Relaxed structures from a DFT study of SiH2Cl2 adsorbed on Si-terminated IrSi(011) (axes b < a < c)

They can include metastable forms and reference structures, such as a clean host or a free molecule. Learned potentials proposed many of the starting structures, and made any amorphous part.

A slab (Cl2H2Ir48Si49), relaxed in rev-vdW-DF2 with the first 48 atoms held:
101
Lattice="13.176 0 0 -5.5698 11.9409 0 0 0 25" pbc="T T F"
Si 6.923 2.416 6
Si -0.296 2.818 6
Si 2.237 5.401 6
Si 8.194 5.803 6
Si -2.449 8.386 6
Si 3.507 8.788 6
Si 6.04 11.371 6
Si -1.179 11.774 6
Ir 0.398 0.6 6.788
Ir 4.62 2.107 6.788
Ir 8.888 3.585 6.788
Ir -0.066 5.092 6.788
Ir 4.201 6.571 6.788
Ir 8.423 8.078 6.788
Ir -0.485 9.556 6.788
Ir 3.737 11.063 6.788
Ir 6.696 0.194 7.05
Ir 10.963 1.672 7.05
Ir 2.009 3.179 7.05
Ir 6.277 4.657 7.05
Ir -2.677 6.164 7.05
Ir 1.59 7.643 7.05
Ir 5.812 9.15 7.05
Ir -3.096 10.628 7.05
Si 2.703 0.961 7.837
Si 8.66 1.364 7.837
Si 11.193 3.947 7.837
Si 3.973 4.349 7.837
Si 6.506 6.932 7.837
Si -0.713 7.334 7.837
Si 1.82 9.917 7.837
Si 7.777 10.319 7.837
Si 12.434 0.724 8.916
Si 5.215 1.126 8.916
Si 7.747 3.709 8.916
Si 0.528 4.111 8.916
Si 3.061 6.694 8.916
Si 9.018 7.096 8.916
Si -1.625 9.68 8.916
Si 4.331 10.082 8.916
Ir 10.131 0.415 9.704
Ir 1.222 1.894 9.704
Ir 5.444 3.401 9.704
Ir 9.712 4.879 9.704
Ir 0.758 6.386 9.704
Ir 5.025 7.864 9.704
Ir -3.929 9.371 9.704
Ir 0.339 10.849 9.704
Ir 7.513 1.487 9.888
Ir 2.835 4.489 9.915
Ir 7.111 5.955 9.902
Ir -1.858 7.467 9.914
Ir 2.423 8.935 9.905
Ir -2.251 11.929 9.9
Ir 11.779 2.962 9.968
Ir 6.666 10.484 10.02
Si 3.518 2.274 10.728
Si 9.479 2.645 10.716
Si -1.192 5.268 10.739
Si 4.82 5.633 10.718
Si 7.333 8.223 10.721
Si 0.125 8.619 10.734
Si 2.639 11.216 10.721
Si -4.51 11.619 10.682
Si 0.059 2.128 11.848
Si 6.139 2.465 11.863
Si 8.598 5.108 11.877
Si 1.42 5.452 11.878
Si 3.882 8.091 11.865
Si -3.256 8.431 11.878
Si -0.808 11.059 11.876
Si 5.167 11.481 11.891
Ir 6.824 0.246 12.49
Ir 6.291 4.79 12.545
Ir -3.129 10.78 12.535
Ir 2.136 3.23 12.566
Ir -2.555 6.24 12.621
Ir 1.581 7.793 12.569
Ir 5.852 9.237 12.703
Ir 4.189 1.319 12.775
Ir 8.385 2.826 12.769
Ir -0.522 4.307 12.776
Ir 3.67 5.822 12.769
Ir 7.958 7.301 12.804
Ir -1.022 8.829 12.789
Ir 3.268 10.304 12.79
Ir 7.439 11.771 12.811
Ir 10.985 1.759 12.892
Si 1.872 1.015 13.364
Si 4.403 3.594 13.394
Si 10.31 4.034 13.444
Si -0.29 6.582 13.42
Si 5.642 6.962 13.372
Si 8.219 9.552 13.438
Si 0.951 9.996 13.415
Si 8.962 0.609 13.698
H 5.482 9.503 14.243
Si 12.3 1.112 14.707
H 0.025 2.134 15.323
Cl 8.593 0.677 15.76
Cl 6.271 11.819 16.309

A slab (Cl2H2Ir48Si49), relaxed in rev-vdW-DF2 with the first 48 atoms held:
101
Lattice="13.176 0 0 -5.5698 11.9409 0 0 0 25" pbc="T T F"
Si 6.923 2.416 6
Si -0.296 2.818 6
Si 2.237 5.401 6
Si 8.194 5.803 6
Si -2.449 8.386 6
Si 3.507 8.788 6
Si 6.04 11.371 6
Si -1.179 11.774 6
Ir 0.398 0.6 6.788
Ir 4.62 2.107 6.788
Ir 8.888 3.585 6.788
Ir -0.066 5.092 6.788
Ir 4.201 6.571 6.788
Ir 8.423 8.078 6.788
Ir -0.485 9.556 6.788
Ir 3.737 11.063 6.788
Ir 6.696 0.194 7.05
Ir 10.963 1.672 7.05
Ir 2.009 3.179 7.05
Ir 6.277 4.657 7.05
Ir -2.677 6.164 7.05
Ir 1.59 7.643 7.05
Ir 5.812 9.15 7.05
Ir -3.096 10.628 7.05
Si 2.703 0.961 7.837
Si 8.66 1.364 7.837
Si 11.193 3.947 7.837
Si 3.973 4.349 7.837
Si 6.506 6.932 7.837
Si -0.713 7.334 7.837
Si 1.82 9.917 7.837
Si 7.777 10.319 7.837
Si 12.434 0.724 8.916
Si 5.215 1.126 8.916
Si 7.747 3.709 8.916
Si 0.528 4.111 8.916
Si 3.061 6.694 8.916
Si 9.018 7.096 8.916
Si -1.625 9.68 8.916
Si 4.331 10.082 8.916
Ir 10.131 0.415 9.704
Ir 1.222 1.894 9.704
Ir 5.444 3.401 9.704
Ir 9.712 4.879 9.704
Ir 0.758 6.386 9.704
Ir 5.025 7.864 9.704
Ir -3.929 9.371 9.704
Ir 0.339 10.849 9.704
Ir 7.525 1.505 9.913
Ir -1.376 2.978 9.912
Ir 2.839 4.491 9.912
Ir 7.114 5.962 9.912
Ir -1.847 7.475 9.914
Ir 2.428 8.949 9.913
Ir 6.64 10.459 9.911
Ir -2.257 11.936 9.91
Si 3.514 2.276 10.745
Si 9.507 2.654 10.748
Si 7.316 8.243 10.747
Si 0.135 8.624 10.748
Si 2.631 11.23 10.75
Si -4.555 11.61 10.741
Si -1.172 5.259 10.751
Si 4.821 5.639 10.75
Si 0.123 2.167 11.883
Si 6.155 2.522 11.885
Si 8.615 5.148 11.884
Si 1.467 5.504 11.884
Si 3.927 8.133 11.884
Si -3.217 8.485 11.883
Si -0.757 11.116 11.881
Si 5.268 11.474 11.883
Ir 6.862 0.307 12.603
Ir 10.996 1.87 12.597
Ir 2.178 3.291 12.596
Ir 6.31 4.857 12.602
Ir -2.509 6.277 12.604
Ir 1.622 7.842 12.599
Ir 5.98 9.262 12.599
Ir -3.067 10.827 12.581
Ir 4.215 1.363 12.807
Ir 8.391 2.904 12.814
Ir -0.471 4.352 12.817
Ir 3.703 5.89 12.814
Ir 8.018 7.338 12.81
Ir -0.983 8.873 12.815
Ir 3.331 10.323 12.814
Ir 7.505 11.86 12.808
Si 9.115 0.666 13.419
Si 1.881 1.075 13.408
Si 4.427 3.648 13.418
Si 10.369 4.063 13.421
Si -0.256 6.636 13.421
Si 5.681 7.05 13.421
Si 8.23 9.623 13.409
Si 0.997 10.034 13.419
H -1.931 10.51 15.475
Cl 8.734 9.457 16.485
Cl 2.072 0.747 16.599
Si -2.821 10.736 16.64
H -2.204 10.504 17.966

A slab (Cl2H2Ir48Si49), relaxed in rev-vdW-DF2 with the first 48 atoms held:
101
Lattice="13.176 0 0 -5.5698 11.9409 0 0 0 25" pbc="T T F"
Si 6.923 2.416 6
Si -0.296 2.818 6
Si 2.237 5.401 6
Si 8.194 5.803 6
Si -2.449 8.386 6
Si 3.507 8.788 6
Si 6.04 11.371 6
Si -1.179 11.774 6
Ir 0.398 0.6 6.788
Ir 4.62 2.107 6.788
Ir 8.888 3.585 6.788
Ir -0.066 5.092 6.788
Ir 4.201 6.571 6.788
Ir 8.423 8.078 6.788
Ir -0.485 9.556 6.788
Ir 3.737 11.063 6.788
Ir 6.696 0.194 7.05
Ir 10.963 1.672 7.05
Ir 2.009 3.179 7.05
Ir 6.277 4.657 7.05
Ir -2.677 6.164 7.05
Ir 1.59 7.643 7.05
Ir 5.812 9.15 7.05
Ir -3.096 10.628 7.05
Si 2.703 0.961 7.837
Si 8.66 1.364 7.837
Si 11.193 3.947 7.837
Si 3.973 4.349 7.837
Si 6.506 6.932 7.837
Si -0.713 7.334 7.837
Si 1.82 9.917 7.837
Si 7.777 10.319 7.837
Si 12.434 0.724 8.916
Si 5.215 1.126 8.916
Si 7.747 3.709 8.916
Si 0.528 4.111 8.916
Si 3.061 6.694 8.916
Si 9.018 7.096 8.916
Si -1.625 9.68 8.916
Si 4.331 10.082 8.916
Ir 10.131 0.415 9.704
Ir 1.222 1.894 9.704
Ir 5.444 3.401 9.704
Ir 9.712 4.879 9.704
Ir 0.758 6.386 9.704
Ir 5.025 7.864 9.704
Ir -3.929 9.371 9.704
Ir 0.339 10.849 9.704
Ir 7.526 1.506 9.911
Ir -1.375 2.979 9.911
Ir 2.84 4.492 9.911
Ir 7.114 5.962 9.912
Ir -1.846 7.475 9.912
Ir 2.428 8.95 9.914
Ir 6.639 10.456 9.905
Ir -2.262 11.934 9.915
Si 3.516 2.275 10.746
Si 9.509 2.654 10.748
Si 7.32 8.243 10.742
Si 2.635 11.231 10.747
Si -1.17 5.259 10.751
Si 4.821 5.639 10.751
Si 0.134 8.625 10.751
Si -4.568 11.612 10.767
Si 0.127 2.164 11.886
Si 6.16 2.526 11.882
Si 8.619 5.149 11.882
Si 1.471 5.51 11.883
Si 3.93 8.135 11.882
Si -3.21 8.491 11.879
Si -0.761 11.119 11.882
Si 5.282 11.48 11.877
Ir 6.868 0.308 12.591
Ir 10.996 1.879 12.598
Ir 2.184 3.297 12.593
Ir 6.314 4.863 12.603
Ir -2.505 6.28 12.6
Ir 1.626 7.847 12.602
Ir 5.987 9.266 12.586
Ir -3.065 10.832 12.608
Ir 4.226 1.37 12.811
Ir 8.392 2.909 12.814
Ir -0.467 4.354 12.816
Ir 3.707 5.896 12.817
Ir 8.02 7.336 12.807
Ir -0.98 8.878 12.819
Ir 3.34 10.326 12.812
Ir 7.512 11.868 12.869
Si 9.118 0.67 13.414
Si 1.908 1.089 13.415
Si 4.434 3.656 13.416
Si 10.373 4.069 13.421
Si -0.254 6.639 13.42
Si 5.686 7.056 13.422
Si 8.245 9.607 13.408
Si 1.002 10.04 13.418
H 12.286 0.009 14.825
Si 7.151 11.864 16.276
Cl 1.024 1.325 16.586
Cl 7.912 9.976 16.616
H 11.628 0.171 17.247
